Relaxed structures from a DFT study of interstitial O near the interface of amorphous SiO2 on amorphous InGaZnO4

They can include metastable forms and reference structures, such as a clean host or a free molecule. Learned potentials proposed many of the starting structures, and made any amorphous part.

A periodic cell (Ga20In20O151Si35Zn20, charge -1, net moment 1 μB), relaxed in r2SCAN:
246
Lattice="11 0 0 0 11 0 0 0 26.3236" pbc="T T T"
O 6.983 4.557 0.082
O 4.713 10.289 0.143
O 7.574 9.951 0.176
O 6.662 1.906 0.43
O 4.7 3.886 0.528
O 1.583 7.505 0.541
Zn 0.515 5.792 0.622
Ga 6.27 0.19 0.739
Zn 9.325 2.15 0.698
O 2.453 2.522 0.676
O 2.042 10.445 0.809
In 5.508 5.836 0.983
O 9.617 6.078 1.011
O 6.764 7.473 1.149
O 10.002 9.183 1.168
O 0.227 2.321 1.373
In 8.739 7.64 1.939
Ga 0.952 8.85 1.874
Zn 3.086 3.96 1.96
In 1.827 1.112 2.189
O 1.18 4.823 2.249
O 9.118 3.162 2.324
O 6.054 10.838 2.512
O 4.342 5.482 2.701
Zn 4.572 9.468 2.663
Ga 10.865 3.555 2.875
O 2.662 8.541 2.86
O 10.941 7.592 3.079
O 6.026 2.902 3.19
O 0.712 10.398 3.158
O 3.468 0.009 3.291
O 3.219 2.614 3.411
Zn 7.848 2.464 3.523
Zn 3.643 7.063 3.738
O 8.175 8.598 3.711
Ga 5.561 4.559 3.81
O 0.717 2.241 3.942
O 7.027 5.674 3.921
Zn 0.789 5.987 3.882
Zn 7.362 10.323 3.897
In 4.976 1.29 4
O 5.138 8.283 4.192
Ga 2.231 9.947 4.198
O 8.583 0.815 4.29
O 10.37 4.612 4.475
In 10.656 0.621 4.771
Zn 6.824 7.448 4.843
In 9.962 8.214 4.835
O 2.418 6.174 4.947
Ga 2.396 2.268 5.072
O 6.108 10.966 5.285
In 8.42 4.966 5.351
O 1.831 0.508 5.474
O 4.782 4.654 5.473
O 7.292 3.18 5.615
O 2.712 9.009 5.693
O 10.663 9.829 5.832
O 4.176 1.978 5.905
O 8.6 6.984 5.883
Zn 4.987 9.361 5.919
O 0.217 7.015 6.117
Zn 10.853 3.666 6.246
O 1.85 3.594 6.343
Ga 3.147 4.985 6.28
In 7.901 1.252 6.399
O 10.091 1.873 6.391
Ga 1.939 7.536 6.487
Ga 5.617 3.528 6.737
O 6.17 7.963 6.866
O 9.433 4.771 7.289
In 1.999 10.479 7.301
O 3.157 6.443 7.425
O 8.161 10.441 7.398
Ga 10.006 6.618 7.499
Ga 4.457 1.008 7.575
O 6.094 1.842 7.624
O 4.246 10.177 7.571
O 6.535 4.936 7.687
Zn 10.023 9.82 7.681
O 3.994 3.943 7.921
Ga 7.498 8.773 7.859
Zn 5.361 6.604 8.102
O 1.581 8.6 8.165
O 2.743 1.274 8.276
O 9.205 8.101 8.308
Zn 10.353 1.681 8.387
O 8.452 2.213 8.47
Ga 2.388 3.06 8.453
O 0.306 10.989 8.505
Ga 7.934 4.044 8.591
O 0.557 3.226 8.83
O 0.384 6.127 8.755
Ga 6.776 1.474 9.43
In 2.265 6.984 9.401
O 4.352 7.641 9.485
O 6.831 9.083 9.567
O 5.027 0.709 9.734
Ga 10.757 4.674 9.664
In 4.756 9.627 9.712
Zn 4.866 4.186 9.848
O 6.622 3.299 9.94
O 8.921 4.908 9.926
Zn 0.914 9.674 10.008
O 3.152 3.083 10.262
O 6.205 5.991 10.517
O 3.405 5.619 10.604
O 2.825 10.124 10.732
O 7.662 0.692 10.863
In 3.146 1.145 10.926
In 8.337 9.618 10.871
O 10.284 10.319 10.873
O 1.348 8.02 11.091
Ga 7.884 5.824 11.229
O 0.498 4.986 11.336
Ga 4.746 6.747 11.318
O 9.758 2.521 11.42
Zn 2.333 4.28 11.53
O 8.928 7.283 11.661
Ga 10.56 0.898 11.818
In 7.728 2.667 11.802
O 1.263 1.589 11.948
O 4.735 8.505 12.043
In 0.112 6.91 12.348
O 5.707 2.513 12.363
Zn 10.542 3.844 12.62
O 7.634 4.629 12.625
In 2.673 8.944 12.707
O 7.543 9.47 12.799
O 3.587 1.11 13.033
O 4.535 5.719 13.094
O 9.909 0.065 13.408
O 2.158 6.877 13.399
Si 5.084 1.536 13.533
O 2.413 4.176 13.468
Zn 8.48 7.895 13.533
Ga 5.735 9.2 13.518
Zn 7.889 0.213 13.646
O 5.909 0.134 13.663
O 10.223 5.504 13.659
O 10.37 8.395 13.689
O 1.346 10.158 13.758
In 5.933 4.222 13.883
Si 3.082 5.629 13.901
In 1.887 2.03 13.969
O 8.194 2.091 14.009
O 10.836 2.681 14.143
Si 10.809 9.889 14.136
O 6.635 7.766 14.407
O 4.059 9.214 14.503
O 5.051 2.537 14.778
Si 9.442 2.537 14.971
Si 9.735 5.444 15.196
O 8.634 6.638 15.428
O 9.063 4.016 15.536
O 6.324 5.304 15.531
O 3.38 5.653 15.496
Si 6.982 6.729 15.624
O 10.347 10.024 15.702
O 2.062 2.002 15.96
O 0.016 5.662 16.143
Si 4.035 9.685 16.068
O 9.695 1.542 16.219
O 5.363 10.581 16.279
O 2.723 10.51 16.494
O 7.879 10.745 16.493
Si 9.483 -0.001 16.652
Si 3.573 5.121 17.016
Si 2.448 0.995 17.126
O 4.383 3.747 17.064
O 6.632 7.403 17.05
O 4.193 8.45 17.086
Si 6.492 0.182 17.241
O 6.299 1.785 17.366
O 2.08 4.94 17.647
Si 0.561 5.49 17.64
Si 4.95 2.522 17.918
Si 5.238 7.505 17.874
O 3.773 1.414 17.981
O 4.432 6.115 17.975
O 1.267 0.907 18.231
O 9.918 10.743 18.179
O 0.526 6.979 18.286
O 10.588 4.513 18.497
O 6.43 10.559 18.738
Si 10.917 0.676 19.055
O 10.086 2.041 19.308
O 5.705 8.099 19.319
O 5.353 3.062 19.4
O 2.56 8.127 19.577
Si 1.137 7.361 19.717
Si 10.361 3.551 19.776
Si 5.823 9.626 19.901
O 4.289 9.982 20.307
O 3.143 3.943 20.492
O 1.388 5.999 20.535
O 0.142 8.346 20.526
O 0.252 10.982 20.468
O 0.679 3.497 20.697
Si 4.736 3.822 20.668
O 9.144 4.089 20.717
O 5.26 5.354 20.806
Si 3.3 8.827 20.845
Si 1.798 4.557 21.112
O 6.658 9.796 21.264
Si 0.579 9.681 21.354
O 4.044 7.655 21.694
O 2.153 9.551 21.725
O 5.065 3.008 22.02
Si 5.018 6.404 22.013
Si 8.869 3.913 22.304
O 6.483 6.95 22.357
O 7.639 2.906 22.531
O 1.927 4.764 22.703
O 8.89 7.945 22.744
O 10.796 9.762 22.745
Si 6.712 10.336 22.812
O 6.07 0.816 22.965
Si 6.177 2.419 23.032
O 10.223 3.44 23.039
O 8.497 5.339 23.022
O 8.305 10.51 23.107
Si 7.832 6.819 23.192
O 4.401 5.569 23.277
Si 9.39 9.356 23.386
O 6.029 9.322 23.844
Si 2.979 5.05 23.887
O 5.88 2.983 24.519
Si 10.641 3.483 24.615
O 3.094 3.64 24.684
O 0.827 2.407 24.836
O 2.458 6.299 24.79
O 7.553 6.887 24.794
O 9.568 9.146 24.971
O 3 0.867 25.083
O 2.853 9.061 25.095
O 10.979 4.987 25.175
Si 2.352 2.358 25.384
O 9.224 3.219 25.393
In 8.759 5.299 25.668
In 6.207 8.44 25.659
Si 2.801 7.561 25.755
Si 3.135 10.456 25.921
Si 6.018 3.255 26.119
O 9.655 0.534 26.21
O 4.355 7.308 26.258
Si 9.254 10.035 26.299

A periodic cell (Ga20In20O151Si35Zn20, charge +1, net moment 1 μB), relaxed in HSE06:
246
Lattice="11 0 0 0 11 0 0 0 26.3236" pbc="T T T"
Zn 0.353 6.142 0.013
Si 9.356 10.064 0.089
O 7.667 9.964 0.181
O 9.812 0.538 0.388
O 6.768 1.882 0.373
O 4.726 3.732 0.51
O 1.563 7.575 0.468
Zn 8.863 2.123 0.566
Ga 6.317 0.151 0.723
O 2.213 2.556 0.727
O 9.562 6.151 0.757
O 2.225 10.53 0.795
In 5.449 5.812 0.874
O 6.698 7.453 1.079
O 10.033 9.037 1.183
O 0.558 4.566 1.741
In 8.655 7.574 1.861
Zn 3.418 3.653 1.95
Ga 0.894 8.65 1.984
In 1.857 1.015 2.178
O 8.839 3.175 2.196
O 1.589 4.923 2.466
O 6.057 10.776 2.479
O 4.43 5.389 2.653
Zn 4.627 9.367 2.76
O 2.663 8.421 2.858
Ga 10.411 3.511 2.967
O 10.911 7.403 3.123
O 0.738 10.237 3.125
O 5.88 2.813 3.193
O 0.343 1.993 3.262
O 3.506 10.892 3.343
O 3.065 2.461 3.443
Zn 7.726 2.401 3.532
O 8.152 8.522 3.642
Zn 3.65 6.941 3.708
Ga 5.603 4.512 3.84
Zn 7.387 10.267 3.877
O 7.065 5.594 3.974
In 5 1.143 4.053
Ga 2.233 9.837 4.163
O 8.542 0.793 4.285
Zn 0.689 5.95 4.268
O 5.128 8.167 4.258
O 10.316 4.508 4.518
In 10.637 0.604 4.678
In 9.91 8.198 4.793
Zn 6.837 7.389 4.873
O 2.463 6.159 4.993
Ga 2.56 2.208 5.212
O 6.12 10.827 5.275
O 1.73 0.568 5.393
O 4.769 4.566 5.476
In 8.354 4.928 5.498
O 7.277 3.113 5.563
O 2.659 9.027 5.723
O 10.6 9.821 5.746
O 4.26 1.884 5.926
O 8.612 6.958 5.864
Zn 5.015 9.271 6.001
O 0.221 7 6.085
O 1.866 3.587 6.244
O 10.112 1.844 6.33
Ga 3.176 4.984 6.332
In 7.947 1.242 6.404
Zn 10.885 3.619 6.448
Ga 1.933 7.54 6.551
Ga 5.623 3.478 6.756
O 6.233 7.929 6.974
O 9.478 4.781 7.304
In 1.991 10.484 7.264
O 8.197 10.474 7.422
O 3.026 6.386 7.491
Ga 10.027 6.629 7.512
O 6.13 1.805 7.623
O 6.63 4.878 7.629
Zn 10.058 9.805 7.629
O 4.235 10.132 7.601
Ga 4.498 0.946 7.685
O 3.995 3.885 7.918
Ga 7.53 8.835 7.911
O 2.729 1.27 8.149
O 1.573 8.612 8.173
O 9.227 8.113 8.275
Zn 10.349 1.632 8.399
Zn 5.692 6.617 8.404
O 8.481 2.218 8.458
Ga 2.397 3.015 8.495
O 0.319 10.974 8.477
O 0.553 3.259 8.725
Ga 7.94 4.008 8.65
O 0.379 6.152 8.771
Ga 6.774 1.481 9.437
In 2.289 6.975 9.428
O 4.351 7.638 9.523
O 6.853 9.137 9.611
O 4.999 0.716 9.695
Ga 10.778 4.686 9.663
In 4.751 9.613 9.762
O 6.604 3.304 9.935
Zn 4.813 4.086 9.876
O 8.946 4.896 9.929
Zn 0.915 9.66 10.033
O 3.105 3.007 10.273
O 6.293 6.121 10.419
O 3.493 5.55 10.582
O 7.647 0.72 10.845
O 2.847 10.123 10.768
In 8.338 9.695 10.943
O 10.292 10.363 10.876
In 3.144 1.117 11.054
O 1.379 7.995 11.1
Ga 7.931 5.836 11.228
O 0.53 4.972 11.323
Ga 4.785 6.731 11.326
O 9.765 2.498 11.446
Zn 2.359 4.284 11.544
O 8.97 7.274 11.684
Ga 10.585 0.896 11.896
In 7.742 2.627 11.859
O 1.282 1.593 12.018
O 4.763 8.493 12.059
O 5.714 2.494 12.353
In 0.13 6.91 12.365
Zn 10.56 3.838 12.62
O 7.598 4.621 12.572
In 2.706 8.909 12.756
O 7.582 9.49 12.855
O 3.612 1.138 13.105
O 4.581 5.713 13.073
O 2.205 6.857 13.386
O 9.93 0.038 13.454
O 2.472 4.174 13.47
Ga 5.763 9.195 13.54
Si 5.128 1.543 13.558
Zn 8.513 7.892 13.555
O 5.937 0.136 13.676
O 10.241 5.496 13.652
O 10.407 8.38 13.714
O 1.372 10.123 13.76
Zn 7.913 0.183 13.866
In 5.973 4.234 13.906
Si 3.136 5.625 13.902
In 1.916 2.076 14.029
O 8.24 2.097 14.029
O 10.868 2.692 14.149
Si 10.846 9.867 14.171
O 6.656 7.758 14.413
O 4.092 9.215 14.515
O 5.144 2.552 14.788
Si 9.485 2.554 14.991
Si 9.773 5.459 15.198
O 8.666 6.648 15.412
O 6.376 5.306 15.537
O 3.448 5.643 15.484
O 9.113 4.031 15.551
Si 7.019 6.733 15.633
O 10.386 10.017 15.735
O 2.099 2.001 15.997
O 0.054 5.713 16.127
Si 4.071 9.688 16.082
O 9.751 1.549 16.221
O 5.396 10.591 16.276
O 7.91 10.794 16.427
O 2.76 10.509 16.506
Si 9.52 0.014 16.66
Si 3.61 5.122 17.015
O 4.394 3.736 17.078
O 6.677 7.403 17.055
O 4.245 8.451 17.087
Si 6.526 0.19 17.233
Si 2.476 0.983 17.154
O 6.316 1.783 17.401
O 2.107 4.978 17.619
Si 0.598 5.547 17.624
Si 4.963 2.518 17.942
Si 5.281 7.499 17.872
O 3.795 1.405 18.011
O 4.477 6.112 17.963
O 1.282 0.881 18.237
O 9.905 10.783 18.198
O 0.586 7.034 18.269
O 10.609 4.586 18.477
O 6.511 10.521 18.704
Si 10.922 0.717 19.056
O 10.12 2.103 19.266
O 5.745 8.081 19.319
O 5.348 3.073 19.422
O 2.615 8.179 19.572
Si 10.342 3.616 19.736
Si 1.187 7.425 19.699
Si 5.904 9.606 19.88
O 4.39 9.993 20.326
O 3.082 3.95 20.408
O 0.24 0.055 20.485
O 1.422 6.074 20.54
O 0.193 8.418 20.497
O 9.077 4.13 20.634
O 0.609 3.602 20.723
Si 4.661 3.821 20.656
Si 3.349 8.877 20.839
O 5.184 5.343 20.855
Si 1.786 4.611 21.076
O 6.784 9.77 21.216
Si 0.623 9.746 21.33
O 4.043 7.692 21.718
O 2.201 9.64 21.684
O 4.91 2.99 22.021
Si 5.004 6.435 22.025
Si 8.781 3.946 22.207
O 6.497 6.967 22.285
O 7.491 3.028 22.445
O 1.973 4.772 22.67
O 10.857 9.794 22.734
Si 6.785 10.349 22.74
O 6.088 0.806 22.822
O 8.923 8.016 22.819
Si 6.089 2.4 22.939
O 10.076 3.33 22.949
O 8.504 5.385 22.976
Si 7.834 6.881 23.134
O 8.358 10.583 23.101
O 4.402 5.65 23.344
Si 9.455 9.447 23.401
O 6.117 9.341 23.786
Si 2.952 5.13 23.881
O 5.813 2.852 24.476
Si 10.569 3.467 24.483
O 2.365 6.416 24.723
O 7.507 6.912 24.731
O 0.782 2.458 24.805
O 2.997 3.793 24.807
O 10.831 5.037 24.862
O 9.706 9.363 24.992
O 3.032 1.01 25.086
O 2.886 9.159 25.053
Si 2.286 2.446 25.424
O 9.215 3.215 25.365
In 8.657 5.279 25.483
In 6.223 8.476 25.594
Si 2.804 7.66 25.686
Si 3.221 10.564 25.857
Si 6.018 3.186 26.031
O 4.33 7.319 26.19
O 6.9 4.549 26.253
O 4.827 10.358 26.28

A periodic cell (Ga20In20O151Si35Zn20, charge +1, net moment 1 μB), relaxed in HSE06:
246
Lattice="11 0 0 0 11 0 0 0 26.3236" pbc="T T T"
Si 9.362 10.062 0.097
O 7.676 9.973 0.188
O 9.83 0.53 0.415
O 6.804 1.896 0.387
O 1.561 7.654 0.442
O 4.749 3.732 0.498
Zn 8.906 2.13 0.575
Ga 6.331 0.167 0.722
O 2.203 2.541 0.714
O 9.65 6.082 0.814
O 2.271 10.552 0.788
In 5.455 5.816 0.874
O 6.751 7.421 1.072
O 10.031 9.021 1.181
O 1.549 5.008 1.44
Zn 3.431 3.637 1.916
In 8.707 7.525 1.882
Ga 0.88 8.653 1.982
In 1.855 1.012 2.177
O 8.89 3.212 2.194
O 6.042 10.778 2.473
O 0.984 4.651 2.556
O 4.405 5.384 2.642
Zn 4.607 9.372 2.762
O 2.642 8.42 2.864
Ga 10.431 3.524 3.028
O 10.876 7.417 3.141
O 0.731 10.243 3.113
O 5.886 2.819 3.182
O 0.341 1.985 3.274
O 3.066 2.468 3.428
O 3.499 10.893 3.361
Zn 7.738 2.431 3.514
O 8.137 8.519 3.635
Zn 3.621 6.934 3.706
Ga 5.58 4.513 3.834
Zn 7.383 10.272 3.856
In 5.003 1.149 4.047
O 7.045 5.591 3.982
Ga 2.216 9.838 4.167
O 8.532 0.805 4.263
Zn 0.621 5.97 4.312
O 5.103 8.164 4.254
O 10.263 4.499 4.592
In 10.623 0.605 4.683
In 9.872 8.215 4.815
Zn 6.817 7.393 4.854
O 2.421 6.138 4.97
Ga 2.551 2.207 5.197
O 6.122 10.829 5.269
O 1.719 0.568 5.391
O 4.746 4.568 5.47
In 8.298 4.933 5.547
O 7.249 3.104 5.561
O 2.637 9.022 5.725
O 10.598 9.826 5.755
O 4.252 1.886 5.919
O 8.582 6.967 5.878
Zn 5.007 9.273 5.997
O 0.194 7.01 6.1
O 1.847 3.575 6.242
O 10.087 1.834 6.337
Ga 3.146 4.98 6.317
In 7.922 1.235 6.394
Zn 10.857 3.614 6.465
Ga 1.908 7.547 6.562
Ga 5.596 3.47 6.75
O 6.214 7.931 6.977
O 9.453 4.788 7.336
In 1.975 10.485 7.264
O 8.186 10.468 7.408
O 2.997 6.379 7.48
Ga 10.009 6.63 7.534
O 6.113 1.802 7.625
O 6.622 4.875 7.614
Zn 10.043 9.81 7.64
O 4.222 10.131 7.596
Ga 4.483 0.943 7.685
O 3.979 3.884 7.914
Ga 7.514 8.835 7.91
O 2.716 1.268 8.145
O 1.561 8.614 8.181
O 9.212 8.118 8.287
Zn 10.325 1.627 8.406
Zn 5.686 6.615 8.405
O 8.461 2.216 8.462
Ga 2.379 3.013 8.486
O 0.307 10.976 8.483
O 0.535 3.26 8.717
Ga 7.926 4.008 8.658
O 0.366 6.154 8.782
Ga 6.757 1.484 9.438
In 2.28 6.97 9.431
O 4.339 7.633 9.518
O 6.841 9.146 9.61
O 4.983 0.714 9.697
Ga 10.765 4.682 9.668
In 4.738 9.61 9.761
O 6.584 3.308 9.934
Zn 4.791 4.078 9.871
O 8.934 4.885 9.945
Zn 0.906 9.657 10.04
O 3.085 3.003 10.267
O 6.293 6.131 10.416
O 3.489 5.546 10.582
O 7.635 0.724 10.845
O 2.838 10.121 10.77
In 8.326 9.7 10.944
O 10.283 10.362 10.881
In 3.135 1.115 11.055
O 1.374 7.991 11.103
Ga 7.924 5.838 11.235
O 0.524 4.968 11.324
Ga 4.781 6.728 11.325
O 9.759 2.493 11.45
Zn 2.352 4.281 11.546
O 8.968 7.272 11.688
Ga 10.579 0.892 11.905
In 7.737 2.626 11.862
O 1.276 1.59 12.023
O 4.758 8.492 12.057
O 5.71 2.493 12.354
In 0.125 6.907 12.367
Zn 10.555 3.835 12.622
O 7.59 4.62 12.575
In 2.703 8.905 12.76
O 7.58 9.492 12.857
O 3.608 1.136 13.105
O 4.58 5.712 13.071
O 2.203 6.855 13.389
O 9.927 0.035 13.462
O 2.471 4.172 13.471
Ga 5.762 9.193 13.539
Si 5.125 1.541 13.559
Zn 8.512 7.894 13.556
O 5.935 0.136 13.677
O 10.24 5.493 13.654
O 10.406 8.378 13.72
O 1.371 10.121 13.763
Zn 7.91 0.183 13.88
In 5.967 4.233 13.911
Si 3.136 5.624 13.903
In 1.915 2.075 14.033
O 8.239 2.098 14.036
O 10.867 2.691 14.152
Si 10.846 9.864 14.178
O 6.656 7.754 14.411
O 4.095 9.213 14.517
O 5.139 2.55 14.79
Si 9.486 2.554 14.996
Si 9.775 5.46 15.202
O 8.668 6.647 15.414
O 6.377 5.304 15.539
O 3.455 5.64 15.484
O 9.117 4.032 15.558
Si 7.021 6.732 15.632
O 10.391 10.016 15.743
O 2.103 2.003 16.001
O 0.059 5.718 16.126
Si 4.077 9.688 16.084
O 9.756 1.55 16.225
O 5.402 10.59 16.279
O 7.915 10.798 16.427
O 2.767 10.511 16.504
Si 9.525 0.015 16.666
Si 3.617 5.122 17.016
O 4.4 3.736 17.082
O 6.681 7.406 17.054
O 4.249 8.452 17.09
Si 6.531 0.191 17.237
Si 2.482 0.983 17.155
O 6.319 1.783 17.409
O 2.114 4.982 17.618
Si 0.607 5.554 17.623
Si 5.287 7.5 17.874
O 3.799 1.406 18.015
Si 4.967 2.519 17.95
O 4.484 6.113 17.964
O 1.289 0.874 18.238
O 9.907 10.787 18.205
O 0.598 7.041 18.266
O 10.62 4.593 18.477
O 6.522 10.519 18.705
Si 10.93 0.719 19.06
O 10.138 2.11 19.265
O 5.754 8.08 19.32
O 5.349 3.075 19.431
O 2.627 8.183 19.572
Si 10.354 3.623 19.736
Si 1.197 7.435 19.697
Si 5.916 9.605 19.882
O 4.403 9.995 20.328
O 3.092 3.969 20.421
O 0.249 0.063 20.492
O 1.426 6.087 20.543
O 0.204 8.43 20.492
O 9.082 4.131 20.624
O 0.618 3.617 20.729
Si 4.67 3.826 20.668
Si 3.362 8.879 20.84
O 5.207 5.343 20.873
Si 1.792 4.628 21.085
O 6.796 9.764 21.217
Si 0.636 9.753 21.332
O 4.058 7.694 21.718
O 2.215 9.643 21.684
O 4.91 2.987 22.031
Si 5.02 6.44 22.037
Si 8.783 3.948 22.195
O 6.509 6.974 22.311
O 7.492 3.031 22.429
O 1.979 4.799 22.679
O 10.877 9.796 22.74
Si 6.804 10.348 22.741
O 6.1 0.802 22.82
O 8.941 8.021 22.817
Si 6.099 2.397 22.938
O 10.073 3.32 22.937
O 8.518 5.386 22.959
Si 7.86 6.88 23.139
O 8.378 10.591 23.09
O 4.411 5.662 23.357
Si 9.47 9.453 23.401
O 6.15 9.339 23.795
Si 2.96 5.147 23.892
O 5.841 2.844 24.479
Si 10.574 3.471 24.465
O 2.383 6.43 24.75
O 7.558 6.913 24.743
O 0.791 2.465 24.782
O 3.001 3.807 24.812
O 10.833 5.045 24.836
O 2.923 9.185 25.031
O 9.71 9.375 24.994
O 3.05 1.028 25.062
Si 2.291 2.45 25.409
O 9.234 3.216 25.367
In 8.696 5.288 25.521
In 6.263 8.477 25.604
Si 2.822 7.699 25.69
Si 3.252 10.587 25.839
Si 6.05 3.191 26.029
O 4.347 7.351 26.21
O 6.921 4.559 26.253
Zn 0.426 6.122 26.319
O 4.856 10.385 26.255

A periodic cell (Ga20In20O151Si35Zn20), relaxed in HSE06:
246
Lattice="11 0 0 0 11 0 0 0 26.3236" pbc="T T T"
O 7.621 9.981 0.149
Si 9.313 10.088 0.079
O 9.754 0.569 0.344
Zn 0.3 6 0.301
O 6.709 1.907 0.389
O 1.507 7.558 0.464
Zn 8.823 2.156 0.571
O 4.661 3.762 0.555
Ga 6.28 0.167 0.715
O 2.224 2.486 0.724
O 9.427 6.193 0.806
O 2.177 10.486 0.8
In 5.395 5.835 0.888
O 6.587 7.53 1.107
O 9.979 9.085 1.194
O 0.556 4.59 1.701
In 8.56 7.651 1.851
Ga 0.917 8.678 1.949
Zn 3.237 3.761 1.976
In 1.909 1.001 2.2
O 8.909 3.175 2.203
O 1.715 4.94 2.495
O 6.074 10.774 2.474
O 4.478 5.43 2.701
Zn 4.664 9.346 2.75
O 2.714 8.417 2.841
Ga 10.537 3.543 2.874
O 10.969 7.439 3.096
O 0.768 10.231 3.13
O 5.962 2.818 3.216
O 0.407 1.996 3.281
O 3.538 10.873 3.343
O 3.152 2.434 3.456
Zn 7.801 2.415 3.531
Zn 3.692 6.95 3.725
O 8.166 8.534 3.674
Ga 5.641 4.513 3.835
Zn 7.409 10.282 3.88
In 5.018 1.166 4.033
O 7.1 5.609 3.974
Zn 0.838 5.925 4.047
Ga 2.268 9.806 4.148
O 8.574 0.798 4.287
O 5.164 8.19 4.286
O 10.394 4.51 4.484
In 10.668 0.608 4.666
In 9.971 8.164 4.771
Zn 6.866 7.384 4.901
O 2.505 6.185 5.026
Ga 2.585 2.202 5.202
O 6.157 10.866 5.278
O 1.753 0.567 5.404
In 8.458 4.929 5.415
O 4.806 4.563 5.48
O 7.332 3.146 5.599
O 2.664 9.027 5.728
O 10.573 9.827 5.73
O 4.279 1.874 5.936
O 8.651 6.951 5.868
Zn 5.058 9.297 5.99
O 0.245 7.006 6.093
O 10.142 1.86 6.317
O 1.906 3.576 6.265
Ga 3.212 4.981 6.335
In 7.968 1.244 6.39
Zn 10.918 3.644 6.354
Ga 1.957 7.517 6.533
Ga 5.677 3.498 6.757
O 6.26 7.936 6.975
O 9.502 4.775 7.295
In 2.017 10.485 7.256
O 3.052 6.378 7.506
Ga 10.045 6.635 7.494
O 8.197 10.501 7.47
O 6.159 1.818 7.623
Zn 10.065 9.818 7.609
O 4.27 10.141 7.591
Ga 4.524 0.96 7.668
O 6.625 4.894 7.683
O 4.027 3.881 7.923
Ga 7.554 8.837 7.911
O 2.76 1.257 8.191
O 1.614 8.62 8.188
O 9.249 8.122 8.279
Zn 10.393 1.655 8.355
Zn 5.702 6.616 8.398
O 8.513 2.22 8.458
Ga 2.424 3.017 8.481
O 0.336 10.978 8.459
Ga 7.985 4.016 8.622
O 0.59 3.257 8.75
O 0.389 6.168 8.781
Ga 6.824 1.473 9.419
In 2.308 6.974 9.424
O 4.376 7.639 9.528
O 6.867 9.112 9.613
O 5.042 0.711 9.694
Ga 10.803 4.689 9.653
In 4.771 9.617 9.731
O 6.645 3.293 9.942
Zn 4.853 4.09 9.854
O 8.969 4.889 9.932
Zn 0.938 9.645 9.994
O 3.142 3.014 10.272
O 6.303 6.107 10.438
O 3.507 5.557 10.586
O 7.68 0.711 10.85
O 2.872 10.118 10.762
In 8.363 9.677 10.917
O 10.318 10.34 10.863
In 3.17 1.115 11.018
O 1.397 7.996 11.106
Ga 7.948 5.828 11.221
O 0.547 4.97 11.325
Ga 4.797 6.731 11.326
O 9.785 2.495 11.446
Zn 2.38 4.281 11.534
O 8.987 7.266 11.681
In 7.759 2.644 11.826
Ga 10.601 0.885 11.861
O 1.299 1.576 12
O 4.765 8.48 12.075
O 5.739 2.496 12.362
In 0.142 6.902 12.355
Zn 10.582 3.832 12.616
O 7.62 4.624 12.58
In 2.709 8.909 12.738
O 7.584 9.475 12.827
O 3.628 1.135 13.084
O 4.586 5.704 13.084
O 9.945 0.034 13.428
O 2.209 6.852 13.39
O 2.475 4.165 13.466
Zn 8.518 7.889 13.544
Ga 5.766 9.193 13.538
Si 5.14 1.539 13.554
O 5.946 0.129 13.671
O 10.254 5.49 13.652
O 10.412 8.374 13.707
Zn 7.926 0.19 13.767
O 1.38 10.116 13.77
In 5.982 4.224 13.896
Si 3.137 5.617 13.902
In 1.926 2.059 14.004
O 8.248 2.089 14.011
O 10.879 2.684 14.15
Si 10.848 9.863 14.159
O 6.67 7.771 14.427
O 4.092 9.219 14.518
O 5.146 2.543 14.789
Si 9.488 2.541 14.976
Si 9.772 5.444 15.191
O 8.669 6.634 15.414
O 9.108 4.017 15.538
O 6.371 5.306 15.528
O 3.43 5.638 15.49
Si 7.023 6.729 15.633
O 10.363 10.011 15.717
O 2.11 1.987 15.975
O 0.046 5.687 16.134
Si 4.067 9.689 16.082
O 9.74 1.538 16.212
O 5.379 10.609 16.278
O 2.75 10.496 16.522
O 7.896 10.783 16.463
Si 9.505 0.004 16.653
Si 3.595 5.121 17.019
Si 2.469 0.981 17.146
O 4.383 3.736 17.082
O 6.68 7.386 17.064
O 4.254 8.453 17.087
Si 6.51 0.194 17.243
O 6.308 1.789 17.412
O 2.096 4.974 17.633
Si 0.579 5.525 17.634
Si 4.95 2.519 17.947
Si 5.281 7.494 17.874
O 3.783 1.405 18.011
O 4.465 6.113 17.963
O 1.268 0.908 18.224
O 9.914 10.766 18.186
O 0.548 7.012 18.279
O 10.591 4.56 18.485
O 6.465 10.528 18.714
Si 10.913 0.712 19.046
O 10.086 2.082 19.271
O 5.737 8.079 19.323
O 5.328 3.071 19.429
O 2.575 8.151 19.579
Si 10.317 3.594 19.748
Si 1.146 7.402 19.711
Si 5.868 9.606 19.887
O 4.346 9.97 20.325
O 3.065 3.954 20.414
O 0.245 0.041 20.467
O 0.155 8.403 20.501
O 1.369 6.048 20.55
O 0.598 3.562 20.716
Si 4.644 3.822 20.664
O 9.061 4.115 20.652
Si 3.311 8.852 20.846
O 5.173 5.343 20.851
Si 1.756 4.588 21.086
O 6.742 9.793 21.222
Si 0.59 9.734 21.329
O 4.003 7.668 21.721
O 2.165 9.613 21.692
O 4.896 2.996 22.028
Si 4.971 6.417 22.035
Si 8.763 3.966 22.233
O 6.453 6.973 22.298
O 7.473 3.047 22.485
O 1.933 4.742 22.676
O 10.81 9.807 22.719
O 6.061 0.828 22.844
O 8.872 8.035 22.819
Si 6.746 10.367 22.751
Si 6.064 2.422 22.974
O 10.074 3.385 22.972
O 8.474 5.413 22.972
O 8.319 10.597 23.105
Si 7.791 6.897 23.15
O 4.365 5.612 23.334
Si 9.415 9.459 23.406
O 6.066 9.353 23.779
Si 2.914 5.1 23.89
O 5.757 2.872 24.501
Si 10.526 3.496 24.527
O 2.333 6.391 24.704
O 7.456 6.932 24.742
O 0.725 2.465 24.837
O 2.963 3.753 24.8
O 10.786 5.049 24.965
O 2.835 9.133 25.045
O 9.679 9.377 24.989
O 2.954 0.964 25.061
O 9.134 3.226 25.344
Si 2.24 2.413 25.43
In 8.617 5.305 25.513
In 6.14 8.495 25.594
Si 2.734 7.629 25.679
Si 3.164 10.533 25.851
Si 5.946 3.216 26.065
O 4.272 7.307 26.17
O 6.841 4.576 26.264
O 4.778 10.36 26.279
